Relaxed structures from a DFT study of Cr on Mo's site beside a vacancy of Te in free-standing monolayer 2H-MoTe2

They can include metastable forms and reference structures, such as a clean host or a free molecule. Learned potentials proposed many of the starting structures, and made any amorphous part.

A slab (CrMo35Te71, net moment 4 μB), relaxed in r2SCAN+rVV10:
107
Lattice="21.2375 0 0 -10.6187 18.3922 0 0 0 20" pbc="T T F"
Te -8.778 17.321 8.122
Te 8.776 17.321 8.135
Te 3.587 2.047 8.179
Te 17.66 2.042 8.193
Te 7.103 2.05 8.244
Te 14.141 2.051 8.248
Te -1.783 5.172 8.156
Te 1.783 5.171 8.159
Te 10.621 14.284 8.23
Te -5.268 17.361 8.23
Te 5.264 17.356 8.225
Te 10.62 2.051 8.272
Te 5.304 5.118 8.284
Te 8.851 5.118 8.276
Te 12.39 5.118 8.28
Te 15.934 5.119 8.28
Te -3.547 8.189 8.273
Te 0.001 8.183 8.289
Te 3.548 8.195 8.262
Te 7.083 8.181 8.276
Te 10.619 8.176 8.287
Te 14.157 8.181 8.277
Te -5.305 11.237 8.282
Te -1.769 11.246 8.27
Te 1.769 11.248 8.27
Te 5.306 11.236 8.279
Te 8.847 11.234 8.276
Te 12.392 11.233 8.278
Te -7.065 14.285 8.252
Te -3.529 14.298 8.266
Te 0.001 14.302 8.273
Te 3.531 14.298 8.265
Te 7.066 14.283 8.253
Te -1.756 17.369 8.259
Te 1.759 17.369 8.262
Te 0.005 1.984 8.462
Cr 10.631 18.06 9.833
Mo 1.883 3.189 9.935
Mo 19.376 3.202 9.938
Mo 3.564 0.004 9.987
Mo 7.094 0.011 10.044
Mo 14.154 0.009 10.046
Mo 5.317 3.032 10.035
Mo 15.924 3.045 10.039
Mo -0.003 6.074 10.031
Mo 3.485 6.148 10.048
Mo -5.305 15.332 10.045
Mo 5.304 15.334 10.046
Mo 8.862 15.325 10.014
Mo 12.378 15.329 10.013
Mo 7.043 18.381 9.992
Mo 10.619 0.002 10.062
Mo 8.846 3.07 10.064
Mo 12.394 3.067 10.065
Mo -3.488 6.132 10.055
Mo 7.083 6.144 10.068
Mo 10.619 6.131 10.077
Mo 14.163 6.144 10.072
Mo -1.785 9.21 10.066
Mo 1.791 9.209 10.064
Mo 5.311 9.192 10.074
Mo 8.847 9.199 10.078
Mo 12.391 9.197 10.079
Mo 15.923 9.193 10.077
Mo -7.077 12.262 10.069
Mo -3.532 12.265 10.071
Mo 0 12.259 10.07
Mo 3.535 12.265 10.07
Mo 7.077 12.259 10.068
Mo 10.619 12.271 10.06
Mo -1.769 15.331 10.062
Mo 1.771 15.329 10.063
Te 8.894 17.459 11.748
Te 3.482 2.049 11.802
Te 17.761 2.046 11.794
Te 5.281 5.095 11.816
Te 15.956 5.096 11.829
Te 0.003 8.146 11.82
Te -7.096 14.334 11.836
Te 7.096 14.331 11.835
Te 10.622 14.338 11.833
Te -5.318 17.39 11.82
Te 5.312 17.383 11.83
Te -8.898 17.463 11.756
Te 7.071 2.042 11.852
Te 10.619 2.046 11.857
Te 14.17 2.043 11.852
Te -1.734 5.074 11.868
Te 1.741 5.072 11.856
Te 8.842 5.108 11.867
Te 12.396 5.108 11.865
Te -3.533 8.165 11.862
Te 3.535 8.167 11.864
Te 7.077 8.174 11.874
Te 10.618 8.175 11.872
Te 14.16 8.175 11.878
Te -5.308 11.247 11.866
Te -1.768 11.241 11.87
Te 1.77 11.242 11.868
Te 5.308 11.244 11.865
Te 8.852 11.251 11.865
Te 12.386 11.251 11.864
Te -3.546 14.317 11.855
Te 0 14.31 11.858
Te 3.547 14.315 11.856
Te -1.773 17.377 11.853
Te 1.775 17.377 11.852

A slab (CrMo35Te71), relaxed in r2SCAN+rVV10:
107
Lattice="21.2375 0 0 -10.6187 18.3922 0 0 0 20" pbc="T T F"
Te -8.807 17.34 8.141
Te 8.807 17.339 8.141
Te 3.539 2.065 8.194
Te 7.083 2.053 8.25
Te 14.154 2.053 8.25
Te 17.697 2.064 8.194
Te -1.782 5.132 8.158
Te 1.782 5.131 8.159
Te -7.064 14.289 8.232
Te 7.063 14.289 8.232
Te 10.618 14.295 8.226
Te -5.289 17.371 8.232
Te 5.289 17.37 8.233
Te -0.001 1.996 8.271
Te 10.619 2.052 8.27
Te 5.302 5.117 8.265
Te 8.848 5.115 8.27
Te 12.39 5.115 8.27
Te 15.936 5.116 8.266
Te -3.545 8.179 8.252
Te 0 8.175 8.263
Te 3.544 8.178 8.253
Te 7.08 8.177 8.264
Te 10.619 8.175 8.273
Te 14.158 8.177 8.264
Te -5.305 11.236 8.264
Te -1.769 11.243 8.254
Te 1.769 11.243 8.254
Te 5.304 11.235 8.264
Te 8.845 11.235 8.258
Te 12.392 11.235 8.259
Te -3.534 14.304 8.254
Te 0 14.306 8.263
Te 3.533 14.303 8.254
Te -1.764 17.376 8.257
Te 1.764 17.375 8.257
Cr 10.619 18.211 9.841
Mo -1.767 3.154 9.943
Mo 1.765 3.155 9.943
Mo 3.537 0.017 9.989
Mo 7.079 0.011 10.042
Mo 14.158 0.011 10.043
Mo 17.701 0.017 9.99
Mo 5.293 3.057 10.034
Mo 15.945 3.055 10.035
Mo -3.495 6.126 10.04
Mo 0.001 6.063 10.002
Mo 3.495 6.125 10.04
Mo -1.782 9.198 10.047
Mo 1.781 9.197 10.047
Mo -7.077 12.266 10.05
Mo 7.077 12.266 10.05
Mo 10.618 12.267 10.042
Mo -8.842 15.33 10.001
Mo -5.314 15.332 10.035
Mo 5.313 15.33 10.035
Mo 8.841 15.329 10.001
Mo 10.619 0.003 10.057
Mo 8.84 3.069 10.06
Mo 12.398 3.069 10.06
Mo 7.073 6.139 10.06
Mo 10.619 6.132 10.067
Mo 14.164 6.138 10.06
Mo -5.307 9.189 10.059
Mo 5.307 9.189 10.058
Mo 8.845 9.2 10.062
Mo 12.392 9.2 10.062
Mo -3.534 12.263 10.054
Mo 0 12.256 10.054
Mo 3.534 12.263 10.054
Mo -1.773 15.333 10.053
Mo 1.772 15.333 10.053
Te -8.914 17.455 11.742
Te 8.914 17.453 11.742
Te 7.055 2.047 11.844
Te 14.183 2.046 11.845
Te 3.446 2.054 11.779
Te 17.792 2.052 11.78
Te -1.723 5.062 11.842
Te 1.723 5.062 11.843
Te 5.281 5.102 11.828
Te 15.957 5.101 11.828
Te 0 8.133 11.803
Te -3.53 8.161 11.845
Te 3.529 8.161 11.845
Te -5.309 11.244 11.846
Te -1.769 11.235 11.849
Te 1.768 11.235 11.849
Te 5.308 11.244 11.846
Te 8.851 11.255 11.847
Te 12.386 11.255 11.847
Te -7.096 14.331 11.828
Te -3.55 14.315 11.841
Te 0 14.307 11.844
Te 3.549 14.314 11.841
Te 7.095 14.33 11.828
Te 10.618 14.341 11.807
Te -5.337 17.39 11.814
Te -1.779 17.378 11.846
Te 1.778 17.377 11.847
Te 5.336 17.389 11.814
Te 10.619 2.048 11.851
Te 8.84 5.111 11.857
Te 12.397 5.111 11.857
Te 7.075 8.177 11.859
Te 10.619 8.18 11.857
Te 14.163 8.177 11.859

A slab (CrMo35Te71, charge +1, net moment 3 μB), relaxed in r2SCAN+rVV10:
107
Lattice="21.2375 0 0 -10.6187 18.3922 0 0 0 20" pbc="T T F"
Te -1.788 5.178 8.141
Te -8.774 17.312 8.107
Te 3.563 2.07 8.21
Te 17.667 2.05 8.198
Te 1.796 5.149 8.187
Te 10.622 14.279 8.241
Te 8.784 17.318 8.156
Te 5.27 17.36 8.235
Te 7.094 2.06 8.259
Te 10.617 2.055 8.283
Te 14.143 2.057 8.257
Te 5.309 5.123 8.295
Te 8.851 5.122 8.288
Te 12.389 5.121 8.288
Te 15.932 5.124 8.285
Te -3.55 8.188 8.278
Te 0.004 8.172 8.301
Te 3.551 8.185 8.275
Te 7.085 8.18 8.287
Te 10.62 8.176 8.294
Te 14.154 8.181 8.281
Te -5.305 11.235 8.288
Te -1.769 11.244 8.275
Te 1.77 11.242 8.279
Te 5.306 11.231 8.287
Te 8.848 11.23 8.284
Te 12.392 11.229 8.281
Te -7.065 14.28 8.257
Te -3.533 14.301 8.272
Te -0.002 14.304 8.282
Te 3.532 14.298 8.274
Te 7.064 14.277 8.255
Te -5.282 17.372 8.254
Te -1.763 17.375 8.27
Te 1.76 17.374 8.272
Te -0.009 1.979 8.479
Cr 10.673 18.053 9.845
Mo -1.846 3.238 9.944
Mo 3.518 0.023 9.994
Mo 17.671 0.005 9.999
Mo 15.933 3.054 10.046
Mo 1.822 3.178 9.973
Mo -0.006 6.039 10.034
Mo -8.852 15.338 10.019
Mo 8.854 15.316 10.023
Mo 7.086 0.022 10.058
Mo 10.617 0.007 10.072
Mo 14.16 0.015 10.054
Mo 5.311 3.049 10.058
Mo 8.842 3.074 10.077
Mo 12.395 3.07 10.075
Mo -3.481 6.124 10.061
Mo 3.496 6.139 10.073
Mo 7.083 6.145 10.085
Mo 10.62 6.134 10.088
Mo 14.165 6.147 10.08
Mo -1.788 9.203 10.072
Mo 1.794 9.2 10.075
Mo 5.313 9.188 10.086
Mo 8.849 9.198 10.088
Mo 12.392 9.197 10.087
Mo 15.921 9.189 10.084
Mo -3.533 12.265 10.078
Mo -0.002 12.255 10.077
Mo 3.536 12.262 10.079
Mo 7.077 12.258 10.076
Mo 10.624 12.265 10.068
Mo 14.156 12.259 10.075
Mo -5.314 15.328 10.053
Mo -1.775 15.334 10.071
Mo 1.772 15.332 10.071
Mo 5.312 15.334 10.053
Te 8.898 17.451 11.746
Te 3.475 2.056 11.81
Te 17.777 2.056 11.8
Te 5.293 5.104 11.848
Te 15.956 5.102 11.841
Te 0.002 8.132 11.822
Te -7.098 14.328 11.846
Te 7.094 14.324 11.849
Te 10.624 14.333 11.836
Te -8.896 17.449 11.789
Te -5.337 17.399 11.818
Te 5.318 17.386 11.835
Te 7.072 2.047 11.87
Te 10.619 2.049 11.87
Te 14.175 2.048 11.861
Te -1.732 5.079 11.893
Te 1.737 5.079 11.875
Te 8.847 5.112 11.882
Te 12.398 5.111 11.877
Te -3.535 8.163 11.869
Te 3.538 8.171 11.881
Te 7.081 8.179 11.89
Te 10.621 8.177 11.885
Te 14.16 8.177 11.889
Te -5.308 11.245 11.872
Te -1.769 11.238 11.878
Te 1.769 11.239 11.877
Te 5.309 11.243 11.875
Te 12.387 11.248 11.876
Te 8.854 11.251 11.875
Te -3.55 14.318 11.865
Te -0.001 14.311 11.865
Te 3.548 14.316 11.863
Te -1.777 17.38 11.864
Te 1.777 17.381 11.861

A slab (CrMo35Te71, charge +1, net moment 1 μB), relaxed in r2SCAN+rVV10:
107
Lattice="21.2375 0 0 -10.6187 18.3922 0 0 0 20" pbc="T T F"
Te -8.77 17.309 8.118
Te 8.773 17.309 8.122
Te 3.567 2.061 8.192
Te 7.093 2.06 8.248
Te 14.146 2.059 8.247
Te 17.671 2.059 8.192
Te -1.797 5.158 8.171
Te 1.8 5.156 8.174
Te -7.057 14.274 8.238
Te 7.059 14.274 8.238
Te 10.62 14.289 8.242
Te -5.276 17.363 8.238
Te 5.276 17.362 8.235
Te 10.619 2.056 8.269
Te 5.308 5.125 8.284
Te 8.851 5.123 8.274
Te 12.388 5.123 8.274
Te 15.931 5.125 8.282
Te -3.549 8.185 8.267
Te 0.001 8.163 8.298
Te 3.551 8.186 8.267
Te 7.084 8.182 8.273
Te 10.62 8.18 8.283
Te 14.155 8.182 8.272
Te -5.304 11.232 8.278
Te -1.767 11.237 8.268
Te 1.769 11.237 8.269
Te 5.305 11.232 8.278
Te 8.847 11.233 8.268
Te 12.392 11.233 8.268
Te -3.529 14.296 8.261
Te 0.001 14.3 8.272
Te 3.531 14.296 8.261
Te -1.76 17.373 8.257
Te 1.762 17.373 8.258
Te 0 1.975 8.523
Cr 10.623 18.024 9.846
Mo 3.545 0.022 9.988
Mo 7.087 0.019 10.044
Mo 14.154 0.018 10.043
Mo 17.689 0.019 9.988
Mo 5.306 3.051 10.045
Mo 15.932 3.052 10.044
Mo 1.853 3.197 9.969
Mo 19.385 3.201 9.968
Mo 0 6.036 10.037
Mo -8.826 15.328 10.01
Mo -5.311 15.322 10.042
Mo 5.313 15.324 10.042
Mo 8.828 15.326 10.011
Mo 10.619 0.007 10.059
Mo 8.843 3.075 10.063
Mo 12.396 3.074 10.062
Mo -3.494 6.137 10.064
Mo 3.496 6.139 10.064
Mo 7.083 6.146 10.072
Mo 10.619 6.134 10.074
Mo 14.157 6.147 10.071
Mo -1.79 9.196 10.068
Mo 1.792 9.196 10.068
Mo 5.314 9.187 10.075
Mo 8.846 9.202 10.075
Mo 12.393 9.201 10.075
Mo 15.924 9.187 10.075
Mo -7.079 12.261 10.063
Mo -3.531 12.261 10.068
Mo 0.001 12.251 10.068
Mo 3.533 12.261 10.068
Mo 7.08 12.261 10.063
Mo 10.62 12.262 10.055
Mo -1.773 15.333 10.059
Mo 1.774 15.333 10.059
Te 3.487 2.049 11.807
Te 17.753 2.049 11.806
Te 5.296 5.105 11.836
Te 15.943 5.104 11.836
Te 0.001 8.13 11.821
Te -7.088 14.321 11.842
Te 7.09 14.321 11.842
Te 10.62 14.341 11.812
Te -8.882 17.438 11.765
Te -5.324 17.389 11.812
Te 5.324 17.388 11.814
Te 8.884 17.439 11.762
Te 7.072 2.048 11.853
Te 10.619 2.05 11.855
Te 14.167 2.048 11.853
Te -1.748 5.083 11.882
Te 1.75 5.083 11.88
Te 8.847 5.112 11.868
Te 12.392 5.112 11.867
Te -3.54 8.172 11.87
Te 3.541 8.173 11.872
Te 7.083 8.18 11.878
Te 10.62 8.18 11.87
Te 14.157 8.18 11.878
Te -5.309 11.245 11.861
Te -1.768 11.236 11.869
Te 1.769 11.237 11.868
Te 5.31 11.244 11.862
Te 8.853 11.253 11.864
Te 12.386 11.253 11.864
Te -3.545 14.315 11.853
Te 0.001 14.31 11.853
Te 3.547 14.315 11.853
Te -1.775 17.38 11.851
Te 1.776 17.38 11.85

A slab (CrMo35Te71, charge +1, net moment 5 μB), relaxed in r2SCAN+rVV10:
107
Lattice="21.2375 0 0 -10.6187 18.3922 0 0 0 20" pbc="T T F"
Te -1.786 5.185 8.127
Te 1.788 5.183 8.13
Te -8.755 17.31 8.127
Te 8.757 17.308 8.126
Te 3.575 2.036 8.174
Te 17.666 2.035 8.174
Te 7.095 2.057 8.237
Te 10.62 2.055 8.244
Te 14.146 2.056 8.236
Te -7.06 14.274 8.237
Te 7.061 14.273 8.237
Te 10.619 14.281 8.218
Te -5.258 17.352 8.206
Te -1.756 17.372 8.247
Te 1.759 17.372 8.248
Te 5.26 17.351 8.206
Te 5.305 5.126 8.253
Te 8.851 5.122 8.261
Te 12.389 5.122 8.261
Te 15.935 5.125 8.254
Te -3.549 8.189 8.258
Te 0.001 8.183 8.275
Te 3.551 8.188 8.259
Te 7.085 8.182 8.259
Te 10.62 8.178 8.263
Te 14.155 8.182 8.259
Te -5.303 11.233 8.261
Te -1.767 11.245 8.256
Te 1.769 11.244 8.256
Te 5.305 11.233 8.261
Te 8.847 11.23 8.262
Te 12.392 11.23 8.263
Te -3.529 14.295 8.255
Te 0.001 14.301 8.255
Te 3.53 14.295 8.254
Te 0.002 1.993 8.499
Cr 10.619 18.031 9.829
Mo 1.882 3.244 9.932
Mo 19.359 3.246 9.93
Mo 7.079 0.007 10.03
Mo 10.62 0.017 10.045
Mo 14.16 0.008 10.03
Mo 5.302 3.064 10.021
Mo 8.854 3.068 10.046
Mo 12.387 3.068 10.046
Mo 15.939 3.062 10.021
Mo -3.489 6.123 10.039
Mo 0 6.065 10.017
Mo 3.493 6.122 10.04
Mo 10.619 12.269 10.047
Mo -5.308 15.336 10.033
Mo -1.765 15.33 10.048
Mo 1.767 15.329 10.048
Mo 5.308 15.335 10.033
Mo 8.849 15.313 10.004
Mo 12.389 15.313 10.004
Mo -7.022 18.389 9.982
Mo 7.025 18.388 9.982
Mo 7.071 6.142 10.054
Mo 10.62 6.139 10.059
Mo 14.168 6.142 10.053
Mo -1.784 9.204 10.052
Mo 1.785 9.204 10.052
Mo 5.319 9.194 10.061
Mo 8.852 9.193 10.063
Mo 12.388 9.193 10.063
Mo 15.921 9.194 10.061
Mo -7.071 12.253 10.055
Mo -3.536 12.257 10.057
Mo 0.001 12.261 10.057
Mo 3.537 12.258 10.057
Mo 7.073 12.253 10.054
Te -8.871 17.443 11.74
Te 8.873 17.441 11.74
Te 3.485 2.047 11.784
Te 17.758 2.047 11.782
Te 7.068 2.051 11.828
Te 10.62 2.051 11.849
Te 14.173 2.051 11.829
Te 5.287 5.103 11.822
Te 8.845 5.11 11.847
Te 12.396 5.11 11.847
Te 15.954 5.102 11.82
Te 0.001 8.144 11.81
Te -3.537 8.164 11.846
Te 3.538 8.164 11.846
Te -7.089 14.319 11.827
Te -3.543 14.313 11.839
Te 0.001 14.31 11.849
Te 3.545 14.312 11.84
Te 7.09 14.318 11.828
Te 10.619 14.331 11.821
Te -5.301 17.379 11.824
Te -1.771 17.382 11.835
Te 1.773 17.382 11.835
Te 5.303 17.378 11.823
Te -1.737 5.087 11.874
Te 1.74 5.087 11.873
Te 7.081 8.174 11.862
Te 10.62 8.175 11.863
Te 14.158 8.174 11.862
Te -5.306 11.241 11.857
Te -1.768 11.239 11.856
Te 1.769 11.239 11.857
Te 5.308 11.241 11.857
Te 8.853 11.246 11.851
Te 12.387 11.246 11.85

A slab (CrMo35Te71, charge +1, net moment 3 μB), relaxed in r2SCAN+rVV10:
107
Lattice="21.2375 0 0 -10.6187 18.3922 0 0 0 20" pbc="T T F"
Te 3.588 2.029 8.103
Te 17.65 2.031 8.106
Te -1.768 5.142 8.086
Te 1.766 5.142 8.091
Te 7.116 2.04 8.174
Te 10.617 2.047 8.215
Te 14.123 2.042 8.176
Te 8.848 5.115 8.194
Te 12.386 5.115 8.196
Te -3.549 8.199 8.179
Te 3.547 8.202 8.174
Te 7.081 8.179 8.192
Te 10.616 8.175 8.216
Te 14.153 8.18 8.191
Te -5.308 11.242 8.219
Te -1.768 11.246 8.189
Te 1.767 11.248 8.19
Te 5.305 11.241 8.219
Te 8.848 11.241 8.199
Te 12.386 11.241 8.2
Te -7.079 14.301 8.196
Te -3.538 14.306 8.197
Te 0 14.303 8.217
Te 3.537 14.307 8.196
Te 7.077 14.3 8.197
Te 10.618 14.314 8.219
Te -8.822 17.394 8.157
Te -5.294 17.38 8.235
Te -1.761 17.368 8.194
Te 1.763 17.369 8.197
Te 5.291 17.378 8.228
Te 8.82 17.396 8.166
Te 5.279 5.101 8.287
Te 15.952 5.103 8.28
Te 0.001 8.141 8.286
Mo 7.12 0.03 10
Mo 14.127 0.029 10
Mo 3.541 0.07 10
Mo 17.681 0.067 10
Te 0.002 2.001 10.001
Mo 5.337 2.946 10
Mo 15.9 2.959 10
Mo 8.838 3.076 10
Mo 12.397 3.074 10
Mo 2.206 3.327 10
Mo 19.037 3.335 10.001
Mo -0.004 5.968 9.999
Mo 10.616 6.117 10.001
Mo -3.428 6.189 10
Mo 3.42 6.201 10
Mo 7.108 6.156 10
Mo 14.131 6.157 10
Mo -1.826 9.223 10
Mo 1.828 9.225 10
Mo 5.309 9.178 10
Mo 8.836 9.206 10.001
Mo 12.397 9.203 10.001
Mo 15.923 9.179 10
Mo -0.002 12.243 10
Mo -3.52 12.272 10
Mo 3.52 12.274 10
Mo 7.087 12.264 10.001
Mo 10.616 12.258 10.001
Mo 14.148 12.266 10.001
Mo -8.828 15.34 10.001
Mo -5.311 15.308 10
Mo -1.781 15.335 10
Mo 1.781 15.334 10
Mo 5.308 15.312 10.001
Mo 8.827 15.339 10.001
Cr 10.626 17.824 10.001
Mo -0.001 18.38 10
Te 5.279 5.101 11.713
Te 15.952 5.103 11.72
Te 0.001 8.141 11.714
Te 7.116 2.04 11.827
Te 10.617 2.047 11.785
Te 14.123 2.042 11.825
Te 8.848 5.115 11.807
Te 12.386 5.115 11.805
Te -3.549 8.199 11.821
Te 3.546 8.202 11.826
Te 7.081 8.179 11.809
Te 10.616 8.175 11.785
Te 14.153 8.18 11.81
Te -5.307 11.242 11.782
Te -1.768 11.246 11.811
Te 1.766 11.247 11.81
Te 5.305 11.241 11.782
Te 8.848 11.241 11.803
Te 12.386 11.241 11.801
Te -7.079 14.301 11.805
Te -3.538 14.306 11.803
Te -0.001 14.303 11.783
Te 3.537 14.307 11.804
Te 7.076 14.3 11.804
Te 10.619 14.314 11.783
Te -8.821 17.395 11.844
Te -5.294 17.381 11.765
Te -1.761 17.368 11.806
Te 1.763 17.369 11.803
Te 5.291 17.378 11.772
Te 8.819 17.398 11.835
Te 3.587 2.029 11.897
Te 17.651 2.03 11.894
Te -1.768 5.142 11.914
Te 1.766 5.142 11.908

A slab (CrMo35Te71, charge +1, net moment 1 μB), relaxed in r2SCAN+rVV10:
107
Lattice="21.2375 0 0 -10.6187 18.3922 0 0 0 20" pbc="T T F"
Te 7.071 2.049 8.15
Te 14.164 2.049 8.15
Te 10.618 2.051 8.147
Te -1.751 5.086 8.118
Te 1.748 5.086 8.118
Te 8.845 5.113 8.137
Te 12.39 5.113 8.137
Te -3.542 8.173 8.132
Te 3.54 8.172 8.132
Te 7.081 8.18 8.126
Te 10.617 8.18 8.133
Te 14.154 8.18 8.126
Te -5.31 11.245 8.141
Te -1.77 11.237 8.135
Te 1.767 11.237 8.135
Te 5.308 11.245 8.141
Te 8.851 11.253 8.14
Te 12.384 11.253 8.14
Te -0.001 14.31 8.15
Te 3.486 2.049 8.196
Te 17.749 2.049 8.196
Te 5.294 5.105 8.166
Te 15.941 5.105 8.166
Te -0.001 8.13 8.182
Te -7.091 14.321 8.161
Te -3.548 14.315 8.151
Te 3.545 14.314 8.151
Te 7.088 14.321 8.161
Te 10.617 14.339 8.188
Te -8.881 17.436 8.236
Te -5.323 17.388 8.187
Te -1.776 17.381 8.153
Te 1.774 17.381 8.153
Te 5.32 17.388 8.187
Te 8.878 17.436 8.235
Mo 10.617 0.008 9.945
Mo 8.842 3.074 9.941
Mo 12.393 3.074 9.941
Mo -3.496 6.137 9.938
Mo 3.494 6.137 9.938
Mo 7.079 6.147 9.931
Mo 10.617 6.135 9.929
Mo 14.156 6.147 9.931
Mo -1.791 9.196 9.935
Mo 1.789 9.196 9.935
Mo 5.312 9.188 9.928
Mo 8.845 9.201 9.928
Mo 12.39 9.201 9.928
Mo 15.922 9.188 9.928
Mo -7.079 12.261 9.939
Mo -3.534 12.261 9.935
Mo -0.001 12.252 9.935
Mo 3.531 12.261 9.935
Mo 7.076 12.26 9.939
Mo 10.617 12.264 9.948
Mo -1.774 15.333 9.944
Mo 1.772 15.333 9.944
Mo 3.549 0.019 10.013
Mo 7.083 0.019 9.959
Mo 14.152 0.019 9.959
Mo 17.687 0.018 10.013
Mo 5.306 3.053 9.958
Mo 15.929 3.053 9.958
Mo 1.853 3.204 10.032
Mo 19.383 3.204 10.032
Mo -0.001 6.035 9.965
Mo -8.832 15.326 9.991
Mo -5.314 15.326 9.96
Mo 5.311 15.325 9.961
Mo 8.829 15.326 9.992
Cr 10.616 18.017 10.154
Te -0.001 1.977 11.472
Te 10.618 2.056 11.735
Te 5.305 5.125 11.72
Te 8.848 5.124 11.729
Te 12.387 5.124 11.729
Te 15.93 5.125 11.72
Te -3.551 8.185 11.735
Te -0.001 8.162 11.705
Te 3.549 8.185 11.735
Te 7.082 8.183 11.73
Te 10.617 8.181 11.721
Te 14.153 8.183 11.731
Te -5.305 11.233 11.726
Te -1.769 11.237 11.734
Te 1.767 11.236 11.734
Te 5.303 11.232 11.726
Te 8.845 11.234 11.734
Te 12.39 11.234 11.734
Te -3.532 14.297 11.741
Te -0.001 14.3 11.732
Te 3.529 14.296 11.741
Te -1.763 17.374 11.745
Te 1.76 17.374 11.745
Te 3.565 2.06 11.807
Te 7.091 2.06 11.755
Te 14.144 2.06 11.755
Te 17.67 2.06 11.807
Te -1.8 5.158 11.831
Te 1.797 5.158 11.831
Te -7.06 14.275 11.763
Te 7.057 14.275 11.763
Te 10.617 14.289 11.762
Te -5.277 17.363 11.766
Te 5.274 17.363 11.766
Te -8.77 17.309 11.881
Te 8.766 17.309 11.882

A slab (CrMo35Te71, charge +2, net moment 2 μB), relaxed in HSE06:
107
Lattice="21.0747 0 0 -10.5374 18.2512 0 0 0 20" pbc="T T F"
Te 13.93 1.931 8.122
Te 1.77 5.157 8.113
Te -3.484 8.261 8.126
Te 17.456 1.827 8.199
Te 10.503 2.03 8.218
Te 3.464 2.068 8.166
Te 7 2.051 8.205
Te 12.363 5.046 8.216
Te 5.282 5.083 8.224
Te 8.809 5.08 8.207
Te -1.643 5.236 8.189
Te 3.54 8.132 8.218
Te 7.057 8.117 8.204
Te 10.581 8.092 8.216
Te 14.111 8.065 8.218
Te 0.015 8.217 8.186
Te 5.279 11.142 8.195
Te 8.798 11.137 8.212
Te 12.307 11.128 8.205
Te -5.278 11.179 8.217
Te -1.757 11.225 8.202
Te 1.76 11.173 8.21
Te -7.045 14.199 8.203
Te -3.544 14.225 8.204
Te -0.036 14.21 8.201
Te 3.479 14.158 8.209
Te 7.003 14.155 8.211
Te 10.542 14.182 8.215
Te 5.135 17.142 8.158
Te -1.803 17.25 8.202
Te 1.683 17.201 8.21
Te 8.694 17.198 8.195
Te -8.792 17.259 8.151
Te -5.312 17.27 8.232
Te 16.014 4.95 8.317
Mo 6.995 0.032 10
Mo 3.444 0.068 10
Te -0.385 2.311 10
Mo 15.608 2.749 10
Mo 12.302 3.009 10
Mo 5.234 3.051 10
Mo 8.755 3.059 10
Mo 1.954 3.295 10
Mo 18.076 3.754 10
Mo 14.141 6.031 10
Mo 3.488 6.09 10
Mo 7.049 6.096 10
Mo 10.588 6.058 10
Mo 0.167 6.229 10
Mo -3.339 6.389 10
Mo -5.228 9.133 10
Mo 1.768 9.144 10
Mo 5.297 9.133 10
Mo 8.813 9.109 10
Mo 12.347 9.099 10
Mo -1.756 9.205 10
Mo 3.524 12.144 10
Mo 7.018 12.134 10
Mo 10.558 12.147 10
Mo -3.52 12.206 10
Mo -0.002 12.2 10
Mo 14.034 12.174 10
Mo -8.785 15.226 10
Mo -5.305 15.221 10
Mo -1.791 15.229 10
Mo 1.718 15.181 10
Mo 5.224 15.177 10
Mo 8.761 15.15 10
Cr 10.531 17.848 10.001
Mo 6.838 18.054 10
Mo -0.052 18.245 10
Mo 3.444 18.212 10
Te 16.014 4.95 11.682
Te 17.456 1.827 11.8
Te 10.503 2.03 11.782
Te 3.464 2.068 11.835
Te 7.001 2.051 11.795
Te 12.364 5.046 11.783
Te 5.282 5.083 11.776
Te 8.809 5.08 11.793
Te -1.643 5.236 11.81
Te 3.54 8.132 11.782
Te 7.057 8.117 11.796
Te 10.581 8.092 11.784
Te 14.111 8.065 11.782
Te 0.015 8.217 11.814
Te 5.279 11.142 11.805
Te 8.799 11.137 11.788
Te 12.308 11.128 11.795
Te -5.278 11.179 11.783
Te -1.757 11.225 11.798
Te 1.76 11.172 11.791
Te -7.045 14.199 11.797
Te -3.544 14.225 11.796
Te -0.036 14.21 11.799
Te 3.479 14.158 11.792
Te 7.003 14.155 11.789
Te 10.542 14.182 11.785
Te 5.135 17.142 11.842
Te -1.803 17.25 11.798
Te 1.683 17.201 11.79
Te 8.694 17.198 11.805
Te -8.791 17.259 11.849
Te -5.312 17.27 11.768
Te 13.93 1.932 11.877
Te 1.77 5.157 11.887
Te -3.484 8.261 11.873
